Relaxed structures: Fm-3m Pt(111) on P63/mmc NiAs(10-10)

8 cells of Pt(111) on 3 of NiAs(10-10), with [1-21] along [0001]; the film is strained by +3.7% and −3.1% in the plane and −0.3% along its normal. The learned potential PET-MAD placed the film on the substrate, for up to three pairs of terminations. DFT then relaxed up to 6 Å on each side of the interface, with the rest of the substrate held and the rest of the film rigid, and the same atoms of each slab alone.

The interface (As24Ni24Pt48), relaxed in r2SCAN+rVV10:
96
Lattice="0 4.9992 0 -10.7804 0 0 0 0 38.4" pbc="T T F"
As -7.188 1.246 7.097
As -3.594 1.246 7.097
As -0.001 1.246 7.097
Ni -8.983 2.457 8.149
Ni -5.39 2.457 8.149
Ni -1.796 2.457 8.149
Ni -8.986 0.036 8.152
Ni -5.393 0.036 8.152
Ni -1.8 0.036 8.152
As -7.189 3.748 8.947
As -3.595 3.748 8.947
As -0.002 3.748 8.947
As -8.983 1.25 10.141
As -5.39 1.25 10.141
As -1.797 1.25 10.141
Ni -10.779 2.506 11.108
Ni -7.186 2.506 11.108
Ni -3.592 2.506 11.108
Ni -7.188 4.992 11.108
Ni -3.595 4.992 11.108
Ni -0.001 4.992 11.108
As -8.984 3.749 12.135
As -5.39 3.749 12.135
As -1.797 3.749 12.135
As -7.187 1.25 13.172
As -3.594 1.25 13.172
As 0 1.25 13.172
Ni -5.386 0.019 14.187
Ni -8.952 2.496 14.194
Ni -5.394 2.523 14.214
Ni -1.825 2.493 14.191
Ni -9.017 4.994 14.213
Ni -1.767 4.99 14.215
As 0 3.635 15.231
As -7.185 3.821 15.237
As -3.595 3.801 15.239
As -8.978 1.249 16.273
As -1.803 1.244 16.271
As -5.388 1.293 16.266
Ni -7.24 2.532 17.21
Ni -3.532 2.528 17.225
Ni -10.772 4.973 17.164
Ni -7.103 0.029 17.294
Ni -3.678 0.022 17.283
Ni -0.012 2.464 17.318
As -5.393 3.57 18.226
As -8.985 3.841 18.166
As -1.79 3.874 18.174
Pt -0.039 0.021 19.919
Pt -8.114 0.065 20.038
Pt -2.747 0.061 20.037
Pt -1.364 2.449 20.036
Pt -9.495 2.451 20.035
Pt -6.805 2.486 19.976
Pt -4.047 2.482 19.991
Pt -5.431 0.103 20.051
Pt -0.037 1.646 22.321
Pt -8.116 1.672 22.322
Pt -5.429 1.676 22.33
Pt -2.739 1.672 22.326
Pt -9.472 4.168 22.314
Pt -6.772 4.157 22.332
Pt -4.086 4.162 22.334
Pt -1.384 4.168 22.314
Pt -9.47 0.776 24.572
Pt -6.776 0.786 24.573
Pt -4.08 0.786 24.575
Pt -1.385 0.777 24.573
Pt -8.128 3.282 24.58
Pt -5.428 3.286 24.591
Pt -2.728 3.283 24.579
Pt -0.038 3.279 24.567
Pt -9.47 2.43 26.811
Pt -6.775 2.43 26.811
Pt -4.08 2.43 26.811
Pt -1.385 2.43 26.811
Pt -8.122 4.929 26.811
Pt -5.427 4.929 26.811
Pt -2.732 4.929 26.811
Pt -0.037 4.929 26.811
Pt -8.121 1.581 29.049
Pt -5.426 1.581 29.049
Pt -2.731 1.581 29.049
Pt -0.036 1.581 29.049
Pt -9.469 4.081 29.049
Pt -6.774 4.081 29.049
Pt -4.079 4.081 29.049
Pt -1.384 4.081 29.049
Pt -9.468 0.745 31.327
Pt -6.773 0.745 31.327
Pt -4.077 0.745 31.327
Pt -1.382 0.745 31.327
Pt -8.12 3.244 31.327
Pt -5.425 3.244 31.327
Pt -2.73 3.244 31.327
Pt -0.035 3.244 31.327

The strained slab of Fm-3m Pt(111) alone (Pt48), relaxed in r2SCAN+rVV10:
48
Lattice="0 4.9992 0 -10.7804 0 0 0 0 25.6" pbc="T T F"
Pt -8.115 0.11 7.199
Pt -5.42 0.109 7.199
Pt -2.725 0.11 7.199
Pt -0.029 0.11 7.199
Pt -9.462 2.609 7.199
Pt -6.767 2.61 7.199
Pt -4.072 2.609 7.199
Pt -1.377 2.61 7.199
Pt -8.118 1.705 9.463
Pt -5.423 1.705 9.463
Pt -2.728 1.706 9.464
Pt -0.033 1.706 9.463
Pt -9.466 4.205 9.463
Pt -6.771 4.204 9.463
Pt -4.075 4.206 9.463
Pt -1.38 4.206 9.464
Pt -9.468 0.821 11.693
Pt -6.773 0.822 11.693
Pt -4.078 0.822 11.693
Pt -1.383 0.822 11.693
Pt -8.121 3.32 11.693
Pt -5.426 3.321 11.693
Pt -2.731 3.321 11.693
Pt -0.035 3.321 11.693
Pt -9.47 2.462 13.916
Pt -6.775 2.462 13.916
Pt -4.08 2.462 13.916
Pt -1.384 2.462 13.916
Pt -8.122 4.962 13.916
Pt -5.427 4.962 13.916
Pt -2.732 4.962 13.916
Pt -0.037 4.962 13.916
Pt -8.121 1.614 16.155
Pt -5.426 1.614 16.155
Pt -2.731 1.614 16.155
Pt -0.036 1.614 16.155
Pt -9.469 4.113 16.155
Pt -6.774 4.113 16.155
Pt -4.079 4.113 16.155
Pt -1.383 4.113 16.155
Pt -9.467 0.777 18.433
Pt -6.772 0.777 18.433
Pt -4.077 0.777 18.433
Pt -1.382 0.777 18.433
Pt -8.12 3.276 18.433
Pt -5.425 3.276 18.433
Pt -2.729 3.276 18.433
Pt -0.034 3.276 18.433
